Relaxed point defects in Nb2Si (I4/mcm)

Each is one defect in a periodic cell, named by the atoms that it adds and removes. Nearby atoms may have rearranged, and its site needn't be the most stable one. Unless it was free, the lattice is the bulk crystal's, which may come from another functional.

One Nb vacancy (Nb31Si16), relaxed in r2SCAN:
47
Lattice="6.1857 -6.1857 5.1107 6.1857 6.1857 5.1107 -6.1857 6.1857 5.1107" pbc="T T T"
Si 0.007 0.017 1.273
Nb 2.088 -1.005 2.555
Nb 1.001 2.084 2.576
Si 3.11 -3.086 3.837
Si 3.109 3.094 3.836
Nb 5.279 -4 5.111
Nb 4.032 -0.967 5.111
Nb 2.066 1.012 5.111
Nb 5.213 2.043 5.111
Nb -1.005 2.088 5.111
Nb 1.032 4.125 5.111
Nb -2.081 5.159 5.111
Nb 4.113 5.184 5.111
Si 3.11 -3.086 6.384
Si 6.2 -0.085 6.362
Si 3.109 3.094 6.385
Si 0.001 6.202 6.385
Nb 8.255 -1.023 7.635
Nb 1.001 2.084 7.646
Nb -1.009 4.094 7.646
Nb 4.09 7.183 7.616
Nb 5.177 -2.092 7.686
Nb 2.088 -1.005 7.666
Nb 4.123 1.03 7.666
Nb 7.178 2.083 7.66
Nb 5.176 4.085 7.672
Nb 2.07 5.162 7.697
Nb -2.062 7.216 7.666
Nb 0.992 8.269 7.672
Si 0.007 0.017 8.948
Si 6.187 0.017 8.947
Si 6.168 6.18 8.943
Si 3.087 9.261 8.943
Si 3.007 3.107 8.97
Si 0.014 6.1 8.97
Nb 2.126 0.939 10.221
Nb 8.277 1.021 10.221
Nb 5.136 2.12 10.221
Nb 7.197 4.085 10.221
Nb 4.099 5.175 10.221
Nb 2.082 7.192 10.221
Nb 0.992 10.29 10.221
Si 3.007 3.107 11.473
Si 6.168 6.18 11.499
Si 3.087 9.261 11.499
Nb 5.176 4.085 12.771
Nb 4.09 7.183 12.827

One Si vacancy (Nb32Si15), relaxed in r2SCAN:
47
Lattice="6.1857 -6.1857 5.1107 6.1857 6.1857 5.1107 -6.1857 6.1857 5.1107" pbc="T T T"
Nb 2.029 -0.984 2.525
Nb 0.984 2.029 2.525
Si 3.102 -3.084 3.833
Si 0 0 3.819
Si 3.084 3.102 3.833
Nb 5.201 -4.157 5.141
Nb 4.1 -0.999 5.113
Nb 2.084 1.014 5.118
Nb -1.014 2.084 5.118
Nb 5.193 2.09 5.106
Nb 0.999 4.1 5.113
Nb -2.09 5.193 5.106
Nb 4.157 5.201 5.141
Si 3.109 -3.109 6.388
Si 0 0 6.388
Si 6.186 0 6.388
Si -3.109 3.109 6.388
Si 3.109 3.109 6.388
Si 0 6.186 6.388
Nb 5.201 4.157 7.636
Nb 4.157 7.17 7.636
Nb 5.193 -2.09 7.671
Nb 2.084 -1.014 7.659
Nb 8.272 -0.999 7.663
Nb 4.1 0.999 7.663
Nb 1.014 2.084 7.659
Nb 7.178 2.09 7.671
Nb -0.999 4.1 7.663
Nb 2.09 5.193 7.671
Nb -2.09 7.178 7.671
Nb 0.999 8.272 7.663
Si 6.186 0 8.944
Si 3.102 3.084 8.944
Si 0 6.186 8.944
Si 3.084 9.269 8.944
Si 0 0 8.957
Nb 8.276 0.993 10.216
Nb 5.187 2.086 10.224
Nb 0.993 4.096 10.216
Nb 7.2 4.101 10.229
Nb 4.101 5.172 10.229
Nb 2.086 7.185 10.224
Nb 2.029 0.984 10.251
Nb 0.984 10.342 10.251
Si 3.077 3.077 11.499
Nb 5.172 4.101 12.769
Nb 4.101 7.2 12.769
